Relaxed structures from a DFT study of these cases:
- MoCl5 adsorbed on a full inhibitor layer of benzenethiol (bound by PhSH + OH* → C6H5S* + H2O; 2.7 per nm²) on amorphous Al2O3 with 7.2 OH per nm²
- the reaction [C6H5S]* + MoCl5 → Cl* + [C6H5S]MoCl4 at a full inhibitor layer of benzenethiol (bound by PhSH + OH* → C6H5S* + H2O; 2.7 per nm²) on amorphous Al2O3 with 7.2 OH per nm²
- the reaction O-H* + MoCl5 → O-MoCl4* + HCl at a full inhibitor layer of benzenethiol (bound by PhSH + OH* → C6H5S* + H2O; 2.7 per nm²) on amorphous Al2O3 with 7.2 OH per nm²
- MoCl5 adsorbed on a full inhibitor layer of benzenethiol (bound by PhSH + OH* → C6H5S* + H2O; 2.7 per nm²), less one molecule per cell, on amorphous Al2O3 with 7.2 OH per nm²
- the reaction [C6H5S]* + MoCl5 → Cl* + [C6H5S]MoCl4 at a full inhibitor layer of benzenethiol (bound by PhSH + OH* → C6H5S* + H2O; 2.7 per nm²), less one molecule per cell, on amorphous Al2O3 with 7.2 OH per nm²
- the reaction MoCl5 → MoCl4* + Cl* at a full inhibitor layer of benzenethiol (bound by PhSH + OH* → C6H5S* + H2O; 2.7 per nm²), less one molecule per cell, on amorphous Al2O3 with 7.2 OH per nm²
- the reaction O-H* + MoCl5 → O-MoCl4* + HCl at a full inhibitor layer of benzenethiol (bound by PhSH + OH* → C6H5S* + H2O; 2.7 per nm²), less one molecule per cell, on amorphous Al2O3 with 7.2 OH per nm²

They can include metastable forms and reference structures, such as a clean host or a free molecule. Learned potentials proposed many of the starting structures, and made any amorphous part.

A slab (Al36C18H26O58S3), relaxed in r2SCAN+rVV10 with the first 52 atoms held:
141
Lattice="10.3634 0 0 -0.0736 10.699 0 0 0 30" pbc="T T F"
H 0.559 4.656 6
H 9.607 0.713 6.199
H 5.632 10.403 6.731
O 0.467 5.129 6.829
O 9.748 10.666 6.761
H 9.216 6.821 7.071
O 5.081 10.394 7.52
H 5.85 3.325 7.611
H 1.074 0.032 7.696
O 8.667 6.339 7.703
O 9.895 2.857 7.856
O 7.309 9.059 7.923
O 7.394 1.112 8.008
O 5.21 2.731 8.013
O 2.407 3.369 8.13
Al 9.449 4.684 8.081
Al 1.776 5.05 8.104
O 2.843 6.349 8.106
Al 8.641 10.293 8.097
O 1.708 0.529 8.281
Al 1.059 2.227 8.485
Al 5.694 1.061 8.626
O 7.882 4.029 8.639
O 9.609 8.793 8.656
Al 8.473 2.212 8.85
Al 5.698 9.097 8.78
Al 8.071 7.672 8.858
O 3.776 9.044 9.201
Al 3.864 3.176 9.336
O 0.419 4.942 9.326
O 9.387 0.712 9.424
Al 3.141 7.388 9.432
O 4.031 1.361 9.509
O 6.329 7.542 9.528
Al 2.936 10.63 9.5
O 5.972 10.427 9.972
Al 6.879 4.149 10.114
O 0.801 2.328 10.245
O 5.134 4.168 10.174
Al 10.305 8.272 10.16
O 1.593 7.613 10.329
O 9.011 7.104 10.36
O 7.605 2.534 10.503
O 2.728 4.054 10.619
Al 0.226 0.58 10.739
O 4.096 6.629 10.674
Al 0.954 4.024 10.781
O 1.936 10.629 10.955
O 7.274 5.504 11.122
Al 5.875 6.843 11.183
O 9.971 9.604 11.252
Al 4.009 4.947 11.604
Al 5.891 10.099 11.627
Al 8.888 5.927 11.706
O 10.069 4.554 11.956
Al 7.995 1.816 12.09
Al 1.996 7.279 12.076
O 9.713 1.294 12.225
O 6.387 8.446 12.195
O 4.387 10.552 12.438
O 6.864 0.545 12.583
O 2.482 5.657 12.569
O 5.235 5.982 12.624
O 0.298 7.452 12.687
Al 2.561 10.407 12.703
O 4.475 3.614 12.814
Al 10.1 9.148 12.903
O 2.758 8.533 13.049
O 7.57 3.113 13.158
O 2.28 1.456 13.3
O 8.633 5.949 13.504
O 0.893 10.235 13.549
Al 0.36 1.215 13.745
Al 3.486 2.562 13.797
Al 5.997 3.353 13.815
Al 9.718 4.363 13.828
Al 7.091 8.515 13.879
Al 5.378 0.259 13.964
O 8.837 8.627 13.979
Al 2.268 5.423 14.303
Al 5.15 6.168 14.331
O 0.187 2.876 14.378
O 5.037 1.909 14.476
O 0.57 5.525 14.542
Al 9.97 7.056 14.462
O 2.583 3.737 14.813
O 6.513 7.157 14.807
O 6.589 9.99 14.774
O 3.785 10.06 14.783
H 1.637 3.369 14.895
O 6.027 4.733 14.938
O 3.505 6.592 14.879
Al 2.869 8.383 14.907
O 9.432 0.819 15.047
Al 7.652 5.64 15.109
O 1.044 8.029 15.22
O 8.632 4.167 15.301
Al 8.004 0.043 15.727
H 3.678 10.468 15.665
Al 9.184 2.545 15.755
O 8.901 6.71 15.923
O 7.478 1.721 16.122
H 0.96 8.118 16.183
H 8.647 7.454 16.51
H 6.779 1.984 16.728
H 1.944 0.433 16.81
C 2.902 0.585 17.302
H 2.681 2.71 17.317
S 3.181 8.499 17.262
S 7.986 9.286 17.416
C 3.321 1.88 17.588
S 10.227 2.645 17.741
C 3.611 10.173 17.668
H 0.521 9.608 17.784
C 4.517 2.099 18.259
H 7.477 3.378 18.328
C 9.485 4.14 18.353
C 4.798 10.41 18.371
H 4.833 3.11 18.494
H 0.996 5.168 18.544
C 8.104 4.234 18.55
C 5.281 1.007 18.662
C 10.288 5.23 18.695
H 5.409 9.565 18.656
C 0.015 9.918 18.69
C 8.989 9.895 18.755
C 7.538 5.396 19.059
H 6.208 1.165 19.203
H 6.464 5.453 19.207
C 9.721 6.382 19.227
C 8.346 6.473 19.407
H -0.005 7.219 19.494
H 1.84 10.326 19.726
H 7.909 7.374 19.819
C 0.759 10.316 19.792
C 8.353 10.258 19.942
H 7.275 10.199 20.013
C 0.198 0.001 20.965
C 9.101 10.667 21.038
H 0.781 0.318 21.821
H 8.669 0.253 21.953

A slab (Al36C18H26O58S3), relaxed in r2SCAN+rVV10 with the first 52 atoms held:
141
Lattice="10.3634 0 0 -0.0736 10.699 0 0 0 30" pbc="T T F"
H 0.559 4.656 6
H 9.607 0.713 6.199
H 5.632 10.403 6.731
O 0.467 5.129 6.829
O 9.748 10.666 6.761
H 9.216 6.821 7.071
O 5.081 10.394 7.52
H 5.85 3.325 7.611
H 1.074 0.032 7.696
O 8.667 6.339 7.703
O 9.895 2.857 7.856
O 7.309 9.059 7.923
O 7.394 1.112 8.008
O 5.21 2.731 8.013
O 2.407 3.369 8.13
Al 9.449 4.684 8.081
Al 1.776 5.05 8.104
O 2.843 6.349 8.106
Al 8.641 10.293 8.097
O 1.708 0.529 8.281
Al 1.059 2.227 8.485
Al 5.694 1.061 8.626
O 7.882 4.029 8.639
O 9.609 8.793 8.656
Al 8.473 2.212 8.85
Al 5.698 9.097 8.78
Al 8.071 7.672 8.858
O 3.776 9.044 9.201
Al 3.864 3.176 9.336
O 0.419 4.942 9.326
O 9.387 0.712 9.424
Al 3.141 7.388 9.432
O 4.031 1.361 9.509
O 6.329 7.542 9.528
Al 2.936 10.63 9.5
O 5.972 10.427 9.972
Al 6.879 4.149 10.114
O 0.801 2.328 10.245
O 5.134 4.168 10.174
Al 10.305 8.272 10.16
O 1.593 7.613 10.329
O 9.011 7.104 10.36
O 7.605 2.534 10.503
O 2.728 4.054 10.619
Al 0.226 0.58 10.739
O 4.096 6.629 10.674
Al 0.954 4.024 10.781
O 1.936 10.629 10.955
O 7.274 5.504 11.122
Al 5.875 6.843 11.183
O 9.971 9.604 11.252
Al 4.009 4.947 11.604
Al 5.885 10.104 11.641
Al 8.883 5.933 11.701
O 10.064 4.562 11.948
Al 8.006 1.809 12.086
Al 1.994 7.274 12.09
O 9.741 1.325 12.212
O 6.395 8.445 12.204
O 4.391 10.528 12.514
O 6.891 0.527 12.584
O 2.486 5.658 12.573
O 5.238 5.975 12.619
O 0.288 7.456 12.687
Al 2.552 10.404 12.672
O 4.511 3.567 12.764
Al 10.101 9.147 12.902
O 2.733 8.554 13.065
O 7.585 3.104 13.151
O 2.332 1.419 13.331
O 8.638 5.96 13.504
O 0.882 10.246 13.539
Al 0.418 1.238 13.706
Al 3.506 2.588 13.836
Al 6.001 3.334 13.787
Al 9.736 4.399 13.805
Al 7.097 8.506 13.892
Al 5.402 0.233 14.029
O 8.85 8.66 14.012
O 0.361 2.951 14.296
Al 2.299 5.361 14.326
Al 5.154 6.148 14.326
O 5.068 1.894 14.49
O 0.585 5.541 14.534
Al 9.991 7.063 14.476
H 1.292 3.273 14.649
O 2.666 3.749 14.808
O 6.515 7.145 14.809
O 6.672 9.999 14.805
O 9.431 0.999 14.938
O 6.051 4.717 14.914
O 3.518 6.587 14.86
Al 2.872 8.326 14.919
O 4.037 9.83 14.955
Al 7.651 5.622 15.095
O 8.652 4.126 15.249
O 1.032 8.066 15.228
Al 8.089 10.692 15.65
Al 9.099 2.552 15.872
O 8.898 6.681 15.915
H 4.265 9.79 15.901
H 0.966 8.102 16.198
O 7.534 1.587 16.293
H 8.666 7.381 16.555
H 3.032 0.421 16.679
H 7.058 1.646 17.126
S 3.2 8.172 17.29
S 8.928 9.449 17.288
C 2.84 0.225 17.728
S 10.185 2.89 17.785
H 6.064 9.569 17.905
H 7.314 3.585 18
H 2.639 2.306 18.164
C 2.753 9.613 18.222
C 9.31 4.345 18.315
C 7.913 4.428 18.324
C 2.611 1.304 18.572
C 8.004 10.195 18.618
C 6.607 10.144 18.651
H 0.765 5.391 18.768
C 10.046 5.435 18.788
H 6.186 5.62 18.77
C 7.27 5.577 18.774
C 9.4 6.569 19.261
C 8.011 6.651 19.252
C 8.775 0.177 19.614
H 9.857 0.223 19.573
H 9.989 7.407 19.62
H 7.512 7.542 19.612
C 2.449 9.421 19.576
H 4.907 0.071 19.677
C 5.989 0.108 19.659
C 2.328 1.103 19.917
H 2.431 8.412 19.971
C 2.198 10.503 20.409
C 6.684 0.804 20.642
C 8.074 0.825 20.623
H 2.137 1.949 20.566
H 6.142 1.323 21.422
H 8.622 1.367 21.385
H 1.967 10.325 21.454

A slab (Al36C18H26O58S3), relaxed in r2SCAN+rVV10 with the first 52 atoms held:
141
Lattice="10.3634 0 0 -0.0736 10.699 0 0 0 30" pbc="T T F"
H 0.559 4.656 6
H 9.607 0.713 6.199
H 5.632 10.403 6.731
O 0.467 5.129 6.829
O 9.748 10.666 6.761
H 9.216 6.821 7.071
O 5.081 10.394 7.52
H 5.85 3.325 7.611
H 1.074 0.032 7.696
O 8.667 6.339 7.703
O 9.895 2.857 7.856
O 7.309 9.059 7.923
O 7.394 1.112 8.008
O 5.21 2.731 8.013
O 2.407 3.369 8.13
Al 9.449 4.684 8.081
Al 1.776 5.05 8.104
O 2.843 6.349 8.106
Al 8.641 10.293 8.097
O 1.708 0.529 8.281
Al 1.059 2.227 8.485
Al 5.694 1.061 8.626
O 7.882 4.029 8.639
O 9.609 8.793 8.656
Al 8.473 2.212 8.85
Al 5.698 9.097 8.78
Al 8.071 7.672 8.858
O 3.776 9.044 9.201
Al 3.864 3.176 9.336
O 0.419 4.942 9.326
O 9.387 0.712 9.424
Al 3.141 7.388 9.432
O 4.031 1.361 9.509
O 6.329 7.542 9.528
Al 2.936 10.63 9.5
O 5.972 10.427 9.972
Al 6.879 4.149 10.114
O 0.801 2.328 10.245
O 5.134 4.168 10.174
Al 10.305 8.272 10.16
O 1.593 7.613 10.329
O 9.011 7.104 10.36
O 7.605 2.534 10.503
O 2.728 4.054 10.619
Al 0.226 0.58 10.739
O 4.096 6.629 10.674
Al 0.954 4.024 10.781
O 1.936 10.629 10.955
O 7.274 5.504 11.122
Al 5.875 6.843 11.183
O 9.971 9.604 11.252
Al 4.009 4.947 11.604
Al 5.884 10.107 11.64
Al 8.886 5.927 11.699
O 10.064 4.55 11.953
Al 8.008 1.812 12.089
Al 1.997 7.272 12.084
O 9.743 1.325 12.223
O 6.389 8.447 12.201
O 4.387 10.535 12.507
O 6.886 0.536 12.583
O 2.488 5.656 12.573
O 5.236 5.977 12.62
O 0.288 7.45 12.676
Al 2.549 10.406 12.671
O 4.513 3.571 12.769
Al 10.101 9.143 12.899
O 2.734 8.552 13.056
O 7.599 3.108 13.163
O 2.32 1.423 13.332
O 8.634 5.948 13.499
O 0.884 10.239 13.541
Al 0.409 1.225 13.727
Al 3.5 2.589 13.832
Al 6.006 3.327 13.795
Al 9.723 4.386 13.812
Al 7.093 8.503 13.886
Al 5.395 0.232 14.025
O 8.844 8.647 13.992
Al 2.296 5.361 14.324
Al 5.153 6.144 14.328
O 0.34 2.933 14.358
O 5.057 1.892 14.489
O 0.58 5.531 14.526
Al 9.99 7.055 14.451
H 1.289 3.268 14.675
O 2.649 3.744 14.806
O 6.513 7.144 14.811
O 6.659 9.991 14.797
O 6.054 4.715 14.914
O 3.516 6.587 14.866
Al 2.865 8.328 14.907
O 4.03 9.832 14.938
O 9.43 0.967 14.965
Al 7.651 5.626 15.101
O 1.029 8.056 15.208
O 8.662 4.142 15.278
Al 8.116 0.014 15.669
Al 9.092 2.546 15.878
O 8.904 6.709 15.896
H 4.244 9.789 15.888
O 7.471 1.629 16.182
H 0.956 8.102 16.177
H 8.645 7.469 16.46
H 3.072 0.498 16.581
H 6.897 1.859 16.921
S 3.162 8.254 17.286
S 8.862 9.431 17.303
C 2.806 0.329 17.618
H 5.959 9.537 17.816
H 2.602 2.426 17.987
S 9.883 2.746 17.959
H 9.288 5.567 18.023
C 2.663 9.729 18.141
C 8.387 5.05 18.322
C 2.541 1.433 18.42
C 8.41 3.657 18.415
H 7.208 6.839 18.487
C 7.213 5.755 18.569
C 6.491 9.921 18.682
C 7.886 9.948 18.7
C 7.256 2.994 18.848
C 6.05 5.083 18.938
H 7.285 1.92 18.998
C 6.084 3.702 19.098
H 5.136 5.638 19.115
H 5.198 3.164 19.417
C 2.267 9.576 19.476
C 2.18 1.271 19.751
H 4.695 10.337 19.773
C 5.777 10.35 19.797
C 8.562 10.387 19.839
H 9.645 10.427 19.831
H 2.197 8.578 19.89
C 1.996 10.684 20.269
H 1.958 2.134 20.366
C 6.523 0.081 20.935
C 7.914 0.089 20.955
H 1.7 10.536 21.302
H 5.964 0.411 21.801
H 8.444 0.43 21.836

A slab (Al36C18Cl4H25MoO58S3, net moment 1 μB), relaxed in r2SCAN+rVV10 with the first 52 atoms held:
145
Lattice="10.3634 0 0 -0.0736 10.699 0 0 0 30" pbc="T T F"
H 0.559 4.656 6
H 9.607 0.713 6.199
H 5.632 10.403 6.731
O 0.467 5.129 6.829
O 9.748 10.666 6.761
H 9.216 6.821 7.071
O 5.081 10.394 7.52
H 5.85 3.325 7.611
H 1.074 0.032 7.696
O 8.667 6.339 7.703
O 9.895 2.857 7.856
O 7.309 9.059 7.923
O 7.394 1.112 8.008
O 5.21 2.731 8.013
O 2.407 3.369 8.13
Al 9.449 4.684 8.081
Al 1.776 5.05 8.104
O 2.843 6.349 8.106
Al 8.641 10.293 8.097
O 1.708 0.529 8.281
Al 1.059 2.227 8.485
Al 5.694 1.061 8.626
O 7.882 4.029 8.639
O 9.609 8.793 8.656
Al 8.473 2.212 8.85
Al 5.698 9.097 8.78
Al 8.071 7.672 8.858
O 3.776 9.044 9.201
Al 3.864 3.176 9.336
O 0.419 4.942 9.326
O 9.387 0.712 9.424
Al 3.141 7.388 9.432
O 4.031 1.361 9.509
O 6.329 7.542 9.528
Al 2.936 10.63 9.5
O 5.972 10.427 9.972
Al 6.879 4.149 10.114
O 0.801 2.328 10.245
O 5.134 4.168 10.174
Al 10.305 8.272 10.16
O 1.593 7.613 10.329
O 9.011 7.104 10.36
O 7.605 2.534 10.503
O 2.728 4.054 10.619
Al 0.226 0.58 10.739
O 4.096 6.629 10.674
Al 0.954 4.024 10.781
O 1.936 10.629 10.955
O 7.274 5.504 11.122
Al 5.875 6.843 11.183
O 9.971 9.604 11.252
Al 4.009 4.947 11.604
Al 5.899 10.099 11.633
Al 8.876 5.938 11.69
O 10.089 4.614 11.94
Al 8.014 1.8 12.092
Al 2.018 7.261 12.091
O 9.736 1.279 12.207
O 6.409 8.449 12.2
O 4.413 10.555 12.489
O 6.909 0.503 12.588
O 2.505 5.644 12.641
O 5.257 5.972 12.6
O 0.35 7.527 12.738
Al 2.584 10.456 12.666
O 4.424 3.624 12.866
Al 10.131 9.214 12.908
O 2.796 8.565 12.996
O 7.541 3.051 13.189
O 2.319 1.513 13.27
O 8.685 6.039 13.484
O 0.958 10.266 13.541
Al 0.455 1.271 13.707
Al 5.967 3.361 13.805
Al 9.831 4.478 13.805
Al 7.136 8.564 13.876
Al 5.413 0.267 14
Al 3.455 2.611 13.961
O 8.888 8.714 14.029
O 0.139 2.926 14.235
Al 5.199 6.191 14.295
Al 2.339 5.393 14.431
O 5.057 1.904 14.499
Al 10.036 7.139 14.476
O 0.628 5.613 14.564
O 3.584 6.68 14.824
O 6.551 7.198 14.785
Al 2.907 8.381 14.8
O 6.639 10.019 14.817
O 9.477 0.855 14.943
O 6.097 4.776 14.878
O 3.879 9.955 14.906
O 2.789 3.812 15.105
Al 7.688 5.702 15.052
O 8.677 4.25 15.238
O 1.147 8.105 15.306
Al 9.151 2.578 15.474
Al 8.118 0.041 15.687
H 3.673 10.407 15.747
O 8.933 6.776 15.925
O 7.603 1.737 16.127
H 1.125 7.896 16.252
H 8.625 7.484 16.517
Cl 2.289 1.089 16.565
H 6.824 2.05 16.606
Mo 2.502 3.392 17.206
Cl 4.858 3.388 17.322
S 3.733 8.153 17.315
S 0.078 3.117 17.44
Cl 2.203 5.708 17.364
H 7.642 3.787 17.511
S 8.61 9.566 17.494
H 1.108 9.383 17.858
H 5.739 9.665 17.949
C 8.166 4.445 18.188
C 9.548 4.336 18.368
C 6.196 10.431 18.566
C 7.585 10.563 18.575
H 6.37 5.469 18.711
C 2.929 8.638 18.767
C 1.633 9.178 18.783
C 7.441 5.405 18.875
H 4.402 0.514 19.282
C 5.483 0.592 19.324
C 10.181 5.149 19.312
C 8.254 0.843 19.373
H 9.33 0.971 19.356
Cl 2.602 3.024 19.516
H 0.869 5.029 19.52
C 8.084 6.26 19.766
C 9.445 6.11 19.995
H 4.597 7.998 19.967
C 3.598 8.415 19.986
C 1.025 9.478 19.988
H 0.02 9.88 19.986
C 6.075 1.572 20.112
C 7.46 1.687 20.141
H 7.523 7.027 20.288
H 5.453 2.256 20.677
H 7.932 2.456 20.742
H 9.954 6.748 20.709
C 2.984 8.73 21.184
C 1.695 9.26 21.19
H 3.509 8.564 22.116
H 1.214 9.506 22.129

A slab (Al36C18Cl5H26MoO58S3, net moment 1 μB), relaxed in r2SCAN+rVV10 with the first 52 atoms held:
147
Lattice="10.3634 0 0 -0.0736 10.699 0 0 0 30" pbc="T T F"
H 0.559 4.656 6
H 9.607 0.713 6.199
H 5.632 10.403 6.731
O 0.467 5.129 6.829
O 9.748 10.666 6.761
H 9.216 6.821 7.071
O 5.081 10.394 7.52
H 5.85 3.325 7.611
H 1.074 0.032 7.696
O 8.667 6.339 7.703
O 9.895 2.857 7.856
O 7.309 9.059 7.923
O 7.394 1.112 8.008
O 5.21 2.731 8.013
O 2.407 3.369 8.13
Al 9.449 4.684 8.081
Al 1.776 5.05 8.104
O 2.843 6.349 8.106
Al 8.641 10.293 8.097
O 1.708 0.529 8.281
Al 1.059 2.227 8.485
Al 5.694 1.061 8.626
O 7.882 4.029 8.639
O 9.609 8.793 8.656
Al 8.473 2.212 8.85
Al 5.698 9.097 8.78
Al 8.071 7.672 8.858
O 3.776 9.044 9.201
Al 3.864 3.176 9.336
O 0.419 4.942 9.326
O 9.387 0.712 9.424
Al 3.141 7.388 9.432
O 4.031 1.361 9.509
O 6.329 7.542 9.528
Al 2.936 10.63 9.5
O 5.972 10.427 9.972
Al 6.879 4.149 10.114
O 0.801 2.328 10.245
O 5.134 4.168 10.174
Al 10.305 8.272 10.16
O 1.593 7.613 10.329
O 9.011 7.104 10.36
O 7.605 2.534 10.503
O 2.728 4.054 10.619
Al 0.226 0.58 10.739
O 4.096 6.629 10.674
Al 0.954 4.024 10.781
O 1.936 10.629 10.955
O 7.274 5.504 11.122
Al 5.875 6.843 11.183
O 9.971 9.604 11.252
Al 4.009 4.947 11.604
Al 5.878 10.102 11.643
Al 8.886 5.944 11.71
O 10.058 4.554 11.952
Al 8.004 1.8 12.087
Al 1.993 7.265 12.081
O 9.741 1.335 12.2
O 6.375 8.446 12.218
O 4.39 10.527 12.523
O 6.886 0.52 12.597
O 2.487 5.651 12.574
O 5.232 5.973 12.616
O 0.272 7.421 12.643
Al 2.552 10.4 12.677
O 4.503 3.56 12.766
Al 10.109 9.123 12.895
O 2.725 8.545 13.062
O 7.606 3.087 13.18
O 2.314 1.424 13.333
O 8.612 5.941 13.515
O 0.875 10.242 13.533
Al 0.4 1.225 13.691
Al 3.5 2.581 13.843
Al 5.999 3.327 13.775
Al 9.702 4.401 13.803
Al 7.091 8.507 13.908
Al 5.408 0.222 14.043
O 8.835 8.612 13.952
O 0.316 2.929 14.341
Al 2.285 5.356 14.32
Al 5.142 6.158 14.317
Al 9.957 7.05 14.441
O 5.069 1.89 14.49
O 0.571 5.529 14.526
H 1.256 3.261 14.671
O 2.641 3.74 14.815
O 6.496 7.146 14.826
O 9.37 0.968 14.88
O 6.037 4.714 14.887
O 3.499 6.585 14.875
Al 2.838 8.327 14.928
O 6.683 10 14.855
O 4.002 9.838 14.952
Al 7.625 5.617 15.175
O 0.987 8.064 15.151
O 8.659 4.134 15.291
Al 8.087 10.691 15.734
Al 9.089 2.524 15.777
O 8.874 6.743 15.89
H 4.078 10.034 15.903
H 0.747 8.383 16.042
H 2.339 0.337 16.405
O 7.586 1.614 16.39
H 9.29 6.549 16.746
H 4.873 4.719 16.789
H 6.766 8.233 17.192
S 9.333 9.673 17.248
H 7.238 1.763 17.28
S 2.936 8.269 17.327
C 2.844 0.366 17.366
H 2.931 2.502 17.401
Cl 10.319 2.682 17.563
H 2.569 5.023 17.65
C 4.693 4.83 17.849
C 3.156 1.59 17.939
C 3.081 9.867 18.032
S 7.388 4.956 18.072
C 7.029 8.459 18.22
C 3.408 4.993 18.334
Cl 0.077 5.821 18.404
C 8.211 9.139 18.513
C 5.776 4.801 18.739
H 5.275 7.532 19.005
C 3.73 1.648 19.204
C 6.193 8.054 19.252
C 3.585 9.945 19.34
Mo 9.147 4.164 19.477
H 3.979 2.601 19.646
C 3.186 5.122 19.701
Cl 7.83 2.255 19.756
C 8.55 9.404 19.842
C 3.946 0.471 19.914
H 3.766 9.029 19.885
C 5.543 4.85 20.12
H 2.181 5.259 20.072
H 9.461 9.947 20.062
C 4.253 5.028 20.589
C 6.529 8.313 20.575
Cl 0.507 3.153 20.676
H 6.366 4.791 20.813
H 4.357 0.508 20.915
C 7.707 8.991 20.865
Cl 8.651 5.455 21.256
H 5.876 7.985 21.376
H 4.077 5.088 21.656
H 7.976 9.203 21.893

A slab (Al36C12ClH21O58S2), relaxed in r2SCAN+rVV10 with the first 52 atoms held:
130
Lattice="10.3634 0 0 -0.0736 10.699 0 0 0 30" pbc="T T F"
H 0.559 4.656 6
H 9.607 0.713 6.199
H 5.632 10.403 6.731
O 0.467 5.129 6.829
O 9.748 10.666 6.761
H 9.216 6.821 7.071
O 5.081 10.394 7.52
H 5.85 3.325 7.611
H 1.074 0.032 7.696
O 8.667 6.339 7.703
O 9.895 2.857 7.856
O 7.309 9.059 7.923
O 7.394 1.112 8.008
O 5.21 2.731 8.013
O 2.407 3.369 8.13
Al 9.449 4.684 8.081
Al 1.776 5.05 8.104
O 2.843 6.349 8.106
Al 8.641 10.293 8.097
O 1.708 0.529 8.281
Al 1.059 2.227 8.485
Al 5.694 1.061 8.626
O 7.882 4.029 8.639
O 9.609 8.793 8.656
Al 8.473 2.212 8.85
Al 5.698 9.097 8.78
Al 8.071 7.672 8.858
O 3.776 9.044 9.201
Al 3.864 3.176 9.336
O 0.419 4.942 9.326
O 9.387 0.712 9.424
Al 3.141 7.388 9.432
O 4.031 1.361 9.509
O 6.329 7.542 9.528
Al 2.936 10.63 9.5
O 5.972 10.427 9.972
Al 6.879 4.149 10.114
O 0.801 2.328 10.245
O 5.134 4.168 10.174
Al 10.305 8.272 10.16
O 1.593 7.613 10.329
O 9.011 7.104 10.36
O 7.605 2.534 10.503
O 2.728 4.054 10.619
Al 0.226 0.58 10.739
O 4.096 6.629 10.674
Al 0.954 4.024 10.781
O 1.936 10.629 10.955
O 7.274 5.504 11.122
Al 5.875 6.843 11.183
O 9.971 9.604 11.252
Al 4.009 4.947 11.604
Al 5.889 10.106 11.634
Al 8.888 5.93 11.693
O 10.062 4.549 11.954
Al 8 1.811 12.092
Al 2.002 7.275 12.083
O 9.732 1.324 12.221
O 6.386 8.449 12.195
O 4.393 10.537 12.473
O 6.888 0.524 12.599
O 2.49 5.658 12.575
O 5.232 5.971 12.617
O 0.286 7.44 12.666
Al 2.56 10.405 12.7
O 4.495 3.572 12.771
Al 10.103 9.137 12.899
O 2.738 8.542 13.064
O 7.588 3.106 13.169
O 2.293 1.439 13.321
O 8.625 5.947 13.49
O 0.877 10.237 13.55
Al 0.387 1.213 13.724
Al 3.479 2.592 13.836
Al 5.987 3.335 13.788
Al 9.709 4.398 13.81
Al 7.091 8.517 13.877
Al 5.374 0.243 14.006
O 8.836 8.625 13.975
Al 2.29 5.371 14.322
Al 5.128 6.158 14.321
O 0.297 2.923 14.363
Al 9.982 7.059 14.441
O 5.05 1.901 14.483
O 0.575 5.533 14.526
H 1.245 3.261 14.682
O 2.621 3.749 14.805
O 6.507 7.142 14.765
O 6.615 9.981 14.828
O 6.025 4.721 14.912
O 3.496 6.609 14.887
Al 2.845 8.37 14.942
O 3.84 10.005 14.853
O 9.382 0.936 14.963
Al 7.624 5.631 15.068
O 1.002 8.058 15.203
O 8.641 4.151 15.291
Al 8.06 0.019 15.727
H 3.744 10.388 15.747
Al 9.096 2.544 15.82
O 8.884 6.702 15.864
H 0.791 8.43 16.077
O 7.486 1.683 16.228
H 9.237 6.457 16.727
H 1.892 0.439 16.853
H 6.828 1.882 16.903
H 6.199 8.533 17.121
C 2.848 0.581 17.35
H 2.728 2.716 17.265
S 3.028 8.503 17.326
S 8.894 9.769 17.535
C 3.313 1.869 17.599
Cl 10.212 2.679 17.63
C 6.831 7.878 17.705
H 5.345 6.346 17.771
C 3.515 10.155 17.754
C 6.359 6.615 18.049
C 8.123 8.265 18.052
C 4.506 2.063 18.287
H 4.856 3.069 18.489
C 4.686 10.368 18.495
C 7.17 5.722 18.743
C 5.212 0.957 18.757
C 8.917 7.388 18.807
H 5.238 9.516 18.868
H 6.809 4.734 19.002
C 8.446 6.123 19.136
H 9.918 7.69 19.094
H 6.119 1.088 19.338
H 9.083 5.443 19.69

A molecule (C6Cl4H5MoS, net moment 1 μB), relaxed in r2SCAN+rVV10:
17
C6Cl4H5MoS
S 1.732 0.889 0.383
C 0.004 0.511 0.416
C -0.858 1.155 -0.47
C -2.22 0.908 -0.393
C -2.72 0.029 0.561
C -1.855 -0.603 1.447
C -0.49 -0.364 1.382
H -0.459 1.833 -1.214
H -2.893 1.401 -1.084
H -3.784 -0.163 0.615
H -2.242 -1.288 2.191
H 0.192 -0.857 2.064
Mo 2.908 -0.485 -0.97
Cl 4.734 0.778 -0.298
Cl 1.031 -1.683 -1.579
Cl 3.153 0.244 -3.085
Cl 3.769 -2.305 0.032
